Relaxed surfaces of CoNi3 (Pm-3m)

Miller indices refer to the conventional cell with roughly a = 3.5 Å. A slab's termination, or an adsorbate's site, needn't be the most stable one. Unless it was free, the lattice is the bulk crystal's, which may come from another functional.

A (111) slab with O added as an adsorbate (Co15Ni45O, net moment 58.2 μB), relaxed in RPBE with the first 36 atoms held:
61
Lattice="7.5393 4.3528 0 0 8.7056 0 0 0 22.2277" pbc="T T F"
Co 0 0 5.797
Ni 1.249 2.181 5.787
Ni 3.777 2.181 5.787
Ni 0 4.344 5.787
Ni 5.026 4.344 5.787
Co 2.513 4.353 5.797
Ni 1.264 6.534 5.787
Ni 3.762 6.534 5.787
Ni 6.291 6.534 5.787
Ni 2.513 8.697 5.787
Co 5.026 8.706 5.797
Ni 6.275 10.887 5.787
Ni 1.258 0.726 7.819
Co 0 2.902 7.767
Ni 2.513 2.9 7.819
Co 5.026 2.902 7.767
Ni 1.255 5.079 7.819
Ni 3.771 5.079 7.819
Ni 6.281 5.079 7.819
Ni 0 7.253 7.819
Co 2.513 7.255 7.767
Ni 5.026 7.253 7.819
Ni 3.768 9.432 7.819
Ni 6.284 9.432 7.819
Ni 0 1.451 9.864
Co 2.513 1.451 9.864
Ni 1.257 3.627 9.864
Ni 3.77 3.627 9.864
Ni 6.283 3.627 9.864
Co 0 5.804 9.864
Ni 2.513 5.804 9.864
Co 5.026 5.804 9.864
Ni 1.257 7.98 9.864
Ni 3.77 7.98 9.864
Ni 6.283 7.98 9.864
Ni 5.026 10.157 9.864
Ni 1.251 2.175 11.914
Ni 3.765 2.174 11.896
Ni 0 4.345 11.904
Co 2.513 4.352 11.946
Ni 5.041 4.359 11.923
Ni 1.257 6.525 11.896
Ni 3.774 6.526 11.896
Ni 6.289 6.528 11.914
Ni 2.498 8.711 11.923
Co 5.027 8.705 11.946
Ni 6.283 10.878 11.896
Co 0 8.703 11.963
Ni 2.558 2.929 13.919
Ni 1.266 5.064 13.922
Ni 3.755 5.078 13.921
Ni 0 7.205 13.913
Co 2.508 7.249 13.908
Ni 4.982 7.281 13.919
Ni 3.784 9.431 13.921
Ni 6.273 9.417 13.922
Co 5.031 11.602 13.908
Co 0 2.937 14.029
Ni 6.255 5.045 14.037
Ni 1.285 9.398 14.037
O 0 1.493 15.151

A (111) slab with O added as an adsorbate (Co15Ni45O, net moment 58.4 μB), relaxed in RPBE with the first 36 atoms held:
61
Lattice="7.5393 4.3528 0 0 8.7056 0 0 0 22.2277" pbc="T T F"
Co 0 0 5.797
Ni 1.249 2.181 5.787
Ni 3.777 2.181 5.787
Ni 0 4.344 5.787
Ni 5.026 4.344 5.787
Co 2.513 4.353 5.797
Ni 1.264 6.534 5.787
Ni 3.762 6.534 5.787
Ni 6.291 6.534 5.787
Ni 2.513 8.697 5.787
Co 5.026 8.706 5.797
Ni 6.275 10.887 5.787
Ni 1.258 0.726 7.819
Co 0 2.902 7.767
Ni 2.513 2.9 7.819
Co 5.026 2.902 7.767
Ni 1.255 5.079 7.819
Ni 3.771 5.079 7.819
Ni 6.281 5.079 7.819
Ni 0 7.253 7.819
Co 2.513 7.255 7.767
Ni 5.026 7.253 7.819
Ni 3.768 9.432 7.819
Ni 6.284 9.432 7.819
Ni 0 1.451 9.864
Co 2.513 1.451 9.864
Ni 1.257 3.627 9.864
Ni 3.77 3.627 9.864
Ni 6.283 3.627 9.864
Co 0 5.804 9.864
Ni 2.513 5.804 9.864
Co 5.026 5.804 9.864
Ni 1.257 7.98 9.864
Ni 3.77 7.98 9.864
Ni 6.283 7.98 9.864
Ni 5.026 10.157 9.864
Ni 1.268 2.184 11.917
Ni 3.77 2.177 11.892
Ni 5.02 4.345 11.91
Ni 0.002 4.355 11.896
Co 7.534 4.35 11.947
Ni 1.254 6.529 11.903
Ni 3.772 6.53 11.896
Ni 6.281 6.527 11.903
Ni 2.525 8.712 11.917
Ni 6.273 10.881 11.91
Co 2.517 4.34 11.967
Co 5.017 8.715 11.967
Ni 1.206 0.696 13.92
Ni 1.261 5.079 13.924
Ni 3.761 5.119 13.919
Ni 6.288 5.081 13.928
Co 2.512 7.249 13.913
Ni 0.005 7.259 13.928
Ni 5.029 7.258 13.924
Co 7.534 7.257 13.913
Ni 6.313 9.403 13.919
Ni 2.465 2.912 14.037
Co 5.078 2.932 14.019
Ni 3.754 9.384 14.037
O 3.821 2.206 15.137
